Relaxed surfaces of NaYPt6Au2B2 (P6/mmm)

Miller indices refer to the conventional cell with roughly a = 5.5 Å, c = 7.7 Å. A slab's termination, or an adsorbate's site, needn't be the most stable one. Unless it was free, the lattice is the bulk crystal's, which may come from another functional.

A (0001) slab (4 Au, 4 B, 2 Na, 12 Pt and 2 Y atoms), relaxed in r2SCAN with the first 12 atoms held:
24
Lattice="5.4892 0 0 -2.7446 4.7538 0 0 0 28.203" pbc="T T F"
Pt 2.745 0 6.381
Pt -1.372 2.377 6.381
Pt 1.372 2.377 6.381
Y 0 0 7.772
B 2.745 1.585 7.848
B 0 3.169 7.848
Pt 2.745 0 9.376
Pt -1.372 2.377 9.376
Pt 1.372 2.377 9.376
Na 0 0 11.688
Au 2.745 1.585 11.688
Au 0 3.169 11.688
Pt 2.745 0 14.008
Pt -1.372 2.377 14.008
Pt 1.372 2.377 14.008
Y 0 0 15.476
B 2.745 1.585 15.517
B 0 3.169 15.517
Pt 2.745 0 16.983
Pt -1.372 2.377 16.983
Pt 1.372 2.377 16.983
Na 0 0 19.234
Au 2.745 1.585 19.324
Au 0 3.169 19.324

A (0001) slab with H added as an adsorbate (12 Au, 12 B, 1 H, 6 Na, 36 Pt and 6 Y atoms), relaxed in r2SCAN with the first 36 atoms held:
73
Lattice="0 9.5076 0 -8.2338 4.7538 0 0 0 28.203" pbc="T T F"
Au -2.745 1.585 6.385
Au -5.489 3.169 6.385
Au 0 3.169 6.385
Au -5.489 6.338 6.385
Au 0 6.338 6.385
Au -2.745 7.923 6.385
Na 0 0 6.456
Na -2.745 4.754 6.456
Na -5.489 9.508 6.456
Pt -4.117 2.377 8.726
Pt -1.372 2.377 8.726
Pt -5.489 4.754 8.726
Pt 0 4.754 8.726
Pt -6.862 7.131 8.726
Pt -4.117 7.131 8.726
Pt -1.372 7.131 8.726
Pt -2.745 9.508 8.726
Pt -6.862 11.884 8.726
Y 0 0 10.207
B -2.745 1.585 10.207
B -5.489 3.169 10.207
B 0 3.169 10.207
Y -2.745 4.754 10.207
B -5.489 6.338 10.207
B 0 6.338 10.207
B -2.745 7.923 10.207
Y -5.489 9.508 10.207
Pt -4.117 2.377 11.688
Pt -1.372 2.377 11.688
Pt -5.489 4.754 11.688
Pt 0 4.754 11.688
Pt -6.862 7.131 11.688
Pt -4.117 7.131 11.688
Pt -1.372 7.131 11.688
Pt -2.745 9.508 11.688
Pt -6.862 11.884 11.688
Au -2.737 1.603 13.997
Au -5.478 3.185 13.997
Au -0.003 3.16 13.998
Au -5.496 6.331 13.998
Au -0.058 6.377 14.026
Au -2.682 7.892 14.026
Na -8.228 4.764 14.069
Na -2.745 4.753 14.075
Na -5.487 9.511 14.061
Pt -4.103 2.401 16.306
Pt -1.37 2.38 16.319
Pt -5.488 4.757 16.319
Pt -6.871 7.114 16.307
Pt -4.142 7.148 16.297
Pt -8.206 9.495 16.297
Pt -2.769 9.527 16.297
Pt -6.833 11.873 16.297
Pt -1.371 7.133 16.459
B -2.817 7.968 17.814
B -8.159 11.052 17.814
B -2.747 1.594 17.855
B -5.48 3.172 17.855
Y -2.762 4.723 17.936
Y -8.213 4.791 17.935
B -5.495 6.343 17.856
B -8.227 7.92 17.856
Y -5.488 9.51 17.907
Pt -4.112 2.385 19.325
Pt -1.369 2.381 19.325
Pt -5.487 4.759 19.325
Pt -6.861 7.131 19.327
Pt -4.127 7.139 19.305
Pt -1.369 7.136 19.266
Pt -8.222 9.503 19.305
Pt -2.752 9.522 19.303
Pt -6.845 11.886 19.303
H -1.369 7.137 20.845

A (0001) slab with H added as an adsorbate (12 Au, 12 B, 1 H, 6 Na, 36 Pt and 6 Y atoms), relaxed in r2SCAN with the first 36 atoms held:
73
Lattice="0 9.5076 0 -8.2338 4.7538 0 0 0 28.203" pbc="T T F"
Au -2.745 1.585 6.385
Au -5.489 3.169 6.385
Au 0 3.169 6.385
Au -5.489 6.338 6.385
Au 0 6.338 6.385
Au -2.745 7.923 6.385
Na 0 0 6.456
Na -2.745 4.754 6.456
Na -5.489 9.508 6.456
Pt -4.117 2.377 8.726
Pt -1.372 2.377 8.726
Pt -5.489 4.754 8.726
Pt 0 4.754 8.726
Pt -6.862 7.131 8.726
Pt -4.117 7.131 8.726
Pt -1.372 7.131 8.726
Pt -2.745 9.508 8.726
Pt -6.862 11.884 8.726
Y 0 0 10.207
B -2.745 1.585 10.207
B -5.489 3.169 10.207
B 0 3.169 10.207
Y -2.745 4.754 10.207
B -5.489 6.338 10.207
B 0 6.338 10.207
B -2.745 7.923 10.207
Y -5.489 9.508 10.207
Pt -4.117 2.377 11.688
Pt -1.372 2.377 11.688
Pt -5.489 4.754 11.688
Pt 0 4.754 11.688
Pt -6.862 7.131 11.688
Pt -4.117 7.131 11.688
Pt -1.372 7.131 11.688
Pt -2.745 9.508 11.688
Pt -6.862 11.884 11.688
Au -2.745 1.609 14.027
Au -5.464 3.155 14.01
Au -0.025 3.155 14.01
Au -5.477 6.336 13.998
Au -0.013 6.336 13.998
Au -2.745 7.925 14.002
Na -8.227 4.75 14.067
Na -2.745 4.76 14.08
Na -5.496 9.504 14.067
Pt -5.498 4.765 16.313
Pt -4.11 7.125 16.314
Pt -1.379 7.125 16.314
Pt -6.839 7.159 16.296
Pt -8.225 9.519 16.313
Pt -2.745 9.504 16.315
Pt -6.884 11.912 16.296
Pt -1.36 2.373 16.38
Pt -4.13 11.881 16.38
B -5.531 3.193 17.842
B -8.192 7.947 17.842
B -2.745 11.084 17.841
Y -8.214 4.744 17.918
Y -2.745 4.795 17.936
B -5.49 6.348 17.852
B 0.001 6.348 17.852
B -2.745 7.918 17.857
Y -5.509 9.498 17.918
Pt -4.099 2.419 19.333
Pt -1.39 2.419 19.333
Pt -5.499 4.772 19.325
Pt -6.878 7.129 19.311
Pt -4.127 7.139 19.325
Pt -1.362 7.139 19.325
Pt -8.224 9.526 19.325
Pt -2.745 9.505 19.285
Pt -6.845 11.883 19.311
H -2.745 2.586 20.483

A (0001) slab with H added as an adsorbate (12 Au, 12 B, 1 H, 6 Na, 36 Pt and 6 Y atoms), relaxed in r2SCAN with the first 36 atoms held:
73
Lattice="0 9.5076 0 -8.2338 4.7538 0 0 0 28.203" pbc="T T F"
Pt -4.117 2.377 6.381
Pt -1.372 2.377 6.381
Pt -5.489 4.754 6.381
Pt 0 4.754 6.381
Pt -6.862 7.131 6.381
Pt -4.117 7.131 6.381
Pt -1.372 7.131 6.381
Pt -2.745 9.508 6.381
Pt -6.862 11.884 6.381
Y 0 0 7.772
B -2.745 1.585 7.848
B -5.489 3.169 7.848
B 0 3.169 7.848
Y -2.745 4.754 7.772
B -5.489 6.338 7.848
B 0 6.338 7.848
B -2.745 7.923 7.848
Y -5.489 9.508 7.772
Pt -4.117 2.377 9.376
Pt -1.372 2.377 9.376
Pt -5.489 4.754 9.376
Pt 0 4.754 9.376
Pt -6.862 7.131 9.376
Pt -4.117 7.131 9.376
Pt -1.372 7.131 9.376
Pt -2.745 9.508 9.376
Pt -6.862 11.884 9.376
Na 0 0 11.688
Au -2.745 1.585 11.688
Au -5.489 3.169 11.688
Au 0 3.169 11.688
Na -2.745 4.754 11.688
Au -5.489 6.338 11.688
Au 0 6.338 11.688
Au -2.745 7.923 11.688
Na -5.489 9.508 11.688
Pt -1.373 2.373 13.999
Pt -5.486 4.756 13.999
Pt -0.003 4.756 13.999
Pt -6.858 7.132 13.999
Pt -4.115 7.132 14.023
Pt -1.375 7.132 14.023
Pt -2.745 9.505 14.023
Pt -6.865 11.886 13.999
Pt -4.116 11.881 13.999
B -5.489 3.169 15.496
B 0 3.169 15.496
Y -2.745 4.758 15.49
B -5.481 6.343 15.503
B -0.008 6.343 15.503
Y -5.485 9.505 15.49
Y -0.004 9.505 15.49
B -2.745 11.083 15.503
B -2.745 7.923 15.554
Pt -1.357 2.337 16.955
Pt -5.447 4.76 16.955
Pt -0.042 4.76 16.955
Pt -4.102 7.139 17.029
Pt -1.387 7.139 17.029
Pt -6.835 7.164 16.955
Pt -2.745 9.49 17.029
Pt -4.132 11.844 16.955
Pt -6.888 11.918 16.955
Au -2.745 1.962 19.312
Au -5.489 3.169 19.319
Au 0 3.169 19.319
Na -2.745 4.965 19.344
Au -5.816 6.15 19.312
Na -5.307 9.402 19.344
Na -0.182 9.402 19.344
Au -7.907 10.904 19.312
Au -2.745 7.923 19.393
H -2.745 7.923 20.991

A (0001) slab with S added as an adsorbate (12 Au, 12 B, 6 Na, 36 Pt, 1 S and 6 Y atoms), relaxed in r2SCAN with the first 36 atoms held:
73
Lattice="0 9.5076 0 -8.2338 4.7538 0 0 0 28.203" pbc="T T F"
Au -2.745 1.585 6.385
Au -5.489 3.169 6.385
Au 0 3.169 6.385
Au -5.489 6.338 6.385
Au 0 6.338 6.385
Au -2.745 7.923 6.385
Na 0 0 6.456
Na -2.745 4.754 6.456
Na -5.489 9.508 6.456
Pt -4.117 2.377 8.726
Pt -1.372 2.377 8.726
Pt -5.489 4.754 8.726
Pt 0 4.754 8.726
Pt -6.862 7.131 8.726
Pt -4.117 7.131 8.726
Pt -1.372 7.131 8.726
Pt -2.745 9.508 8.726
Pt -6.862 11.884 8.726
Y 0 0 10.207
B -2.745 1.585 10.207
B -5.489 3.169 10.207
B 0 3.169 10.207
Y -2.745 4.754 10.207
B -5.489 6.338 10.207
B 0 6.338 10.207
B -2.745 7.923 10.207
Y -5.489 9.508 10.207
Pt -4.117 2.377 11.688
Pt -1.372 2.377 11.688
Pt -5.489 4.754 11.688
Pt 0 4.754 11.688
Pt -6.862 7.131 11.688
Pt -4.117 7.131 11.688
Pt -1.372 7.131 11.688
Pt -2.745 9.508 11.688
Pt -6.862 11.884 11.688
Au -2.745 1.585 13.982
Au -5.489 3.234 14.007
Au 0 6.338 13.982
Au -8.178 7.891 14.007
Au -2.801 7.891 14.007
Na -2.722 4.741 14.072
Au -5.489 6.338 14.052
Na -5.489 9.533 14.072
Na -0.022 9.495 14.072
Pt -1.41 2.414 16.287
Pt -0.051 4.767 16.287
Pt -1.335 7.168 16.287
Pt -2.694 9.521 16.287
Pt -6.848 11.833 16.287
Pt -4.131 11.833 16.287
Pt -5.489 4.718 16.395
Pt -6.893 7.149 16.395
Pt -4.086 7.149 16.395
B -2.745 1.585 17.841
B -0.07 3.21 17.827
B -5.489 6.338 17.775
B 0 6.338 17.841
B -2.674 7.964 17.827
B -5.489 12.596 17.827
Y -2.728 4.744 17.926
Y -5.489 9.527 17.926
Y -0.017 9.498 17.926
Pt -1.381 2.375 19.308
Pt -5.489 4.742 19.316
Pt -0.003 4.762 19.308
Pt -6.871 7.136 19.316
Pt -4.107 7.136 19.316
Pt -1.364 7.129 19.308
Pt -2.742 9.516 19.308
Pt -6.867 11.878 19.308
Pt -4.111 11.878 19.308
S -5.489 6.338 21.062

A (0001) slab with S added as an adsorbate (12 Au, 12 B, 6 Na, 36 Pt, 1 S and 6 Y atoms), relaxed in r2SCAN with the first 36 atoms held:
73
Lattice="0 9.5076 0 -8.2338 4.7538 0 0 0 28.203" pbc="T T F"
Pt -4.117 2.377 6.381
Pt -1.372 2.377 6.381
Pt -5.489 4.754 6.381
Pt 0 4.754 6.381
Pt -6.862 7.131 6.381
Pt -4.117 7.131 6.381
Pt -1.372 7.131 6.381
Pt -2.745 9.508 6.381
Pt -6.862 11.884 6.381
Y 0 0 7.772
B -2.745 1.585 7.848
B -5.489 3.169 7.848
B 0 3.169 7.848
Y -2.745 4.754 7.772
B -5.489 6.338 7.848
B 0 6.338 7.848
B -2.745 7.923 7.848
Y -5.489 9.508 7.772
Pt -4.117 2.377 9.376
Pt -1.372 2.377 9.376
Pt -5.489 4.754 9.376
Pt 0 4.754 9.376
Pt -6.862 7.131 9.376
Pt -4.117 7.131 9.376
Pt -1.372 7.131 9.376
Pt -2.745 9.508 9.376
Pt -6.862 11.884 9.376
Na 0 0 11.688
Au -2.745 1.585 11.688
Au -5.489 3.169 11.688
Au 0 3.169 11.688
Na -2.745 4.754 11.688
Au -5.489 6.338 11.688
Au 0 6.338 11.688
Au -2.745 7.923 11.688
Na -5.489 9.508 11.688
Pt -4.117 2.377 14.028
Pt -1.366 2.366 13.994
Pt -5.489 4.767 13.994
Pt 0 4.754 14.028
Pt -6.859 7.131 14.007
Pt -4.118 7.134 14.013
Pt -1.383 7.137 13.994
Pt -2.746 9.505 14.007
Pt -6.868 11.896 13.988
Y -0.006 0.01 15.509
B -5.507 3.187 15.464
Y -2.739 4.744 15.542
B -5.509 6.366 15.524
B -0.006 6.362 15.464
B -8.214 7.884 15.521
B -2.758 7.954 15.524
Y -5.473 9.479 15.491
B -2.721 11.056 15.52
Pt -5.509 4.751 16.932
Pt -1.36 7.146 16.931
Pt -8.191 9.483 16.936
Pt -4.117 11.836 16.935
Pt -6.847 11.859 16.943
Pt -1.349 2.337 16.975
Pt -4.133 7.158 16.993
Pt -6.854 7.129 17.072
Pt -2.746 9.501 17.071
Na -5.376 9.311 19.183
Au -2.934 1.918 19.306
Au -0.194 3.499 19.306
Au -8.167 11.203 19.314
Au -5.618 12.673 19.314
Au -5.015 5.914 19.355
Au -2.614 7.304 19.354
Na -0.11 0.191 19.495
Na -2.699 4.681 20.805
S -1.335 2.312 21.01

A (0001) slab (12 Au, 12 B, 6 Na, 36 Pt and 6 Y atoms), relaxed in r2SCAN with the first 36 atoms held:
72
Lattice="0 9.5076 0 -8.2338 4.7538 0 0 0 28.203" pbc="T T F"
Pt -4.117 2.377 6.381
Pt -1.372 2.377 6.381
Pt -5.489 4.754 6.381
Pt 0 4.754 6.381
Pt -6.862 7.131 6.381
Pt -4.117 7.131 6.381
Pt -1.372 7.131 6.381
Pt -2.745 9.508 6.381
Pt -6.862 11.884 6.381
Y 0 0 7.772
B -2.745 1.585 7.848
B -5.489 3.169 7.848
B 0 3.169 7.848
Y -2.745 4.754 7.772
B -5.489 6.338 7.848
B 0 6.338 7.848
B -2.745 7.923 7.848
Y -5.489 9.508 7.772
Pt -4.117 2.377 9.376
Pt -1.372 2.377 9.376
Pt -5.489 4.754 9.376
Pt 0 4.754 9.376
Pt -6.862 7.131 9.376
Pt -4.117 7.131 9.376
Pt -1.372 7.131 9.376
Pt -2.745 9.508 9.376
Pt -6.862 11.884 9.376
Na 0 0 11.688
Au -2.745 1.585 11.688
Au -5.489 3.169 11.688
Au 0 3.169 11.688
Na -2.745 4.754 11.688
Au -5.489 6.338 11.688
Au 0 6.338 11.688
Au -2.745 7.923 11.688
Na -5.489 9.508 11.688
Pt -1.371 2.374 14.007
Pt -5.496 4.757 14.004
Pt -6.863 7.133 14.008
Pt -4.122 7.139 14.008
Pt -1.372 7.139 14.005
Pt -8.232 9.51 14.004
Pt -2.747 9.509 14.005
Pt -6.864 11.887 14.011
Pt -4.12 11.883 14.005
Y -0.002 0.003 15.486
Y -2.747 4.757 15.507
B -5.522 6.36 15.513
B -8.204 7.906 15.511
B -2.748 7.965 15.513
Y -5.492 9.511 15.487
B -8.208 11.112 15.509
B -2.746 11.055 15.511
B -5.52 12.663 15.509
Pt -1.355 2.344 16.941
Pt -5.525 4.758 16.936
Pt -4.139 7.169 16.944
Pt -1.358 7.166 16.938
Pt -8.203 9.509 16.935
Pt -4.135 11.856 16.936
Pt -6.863 7.133 17.069
Pt -2.747 9.51 17.072
Pt -6.864 11.888 17.068
Na -0.02 0.025 19.153
Na -5.469 9.476 19.155
Au -2.755 1.951 19.324
Au -5.217 3.326 19.321
Au -0.315 3.362 19.323
Au -5.177 6.144 19.325
Au -0.271 6.179 19.322
Au -2.735 7.549 19.326
Na -2.745 4.749 20.479
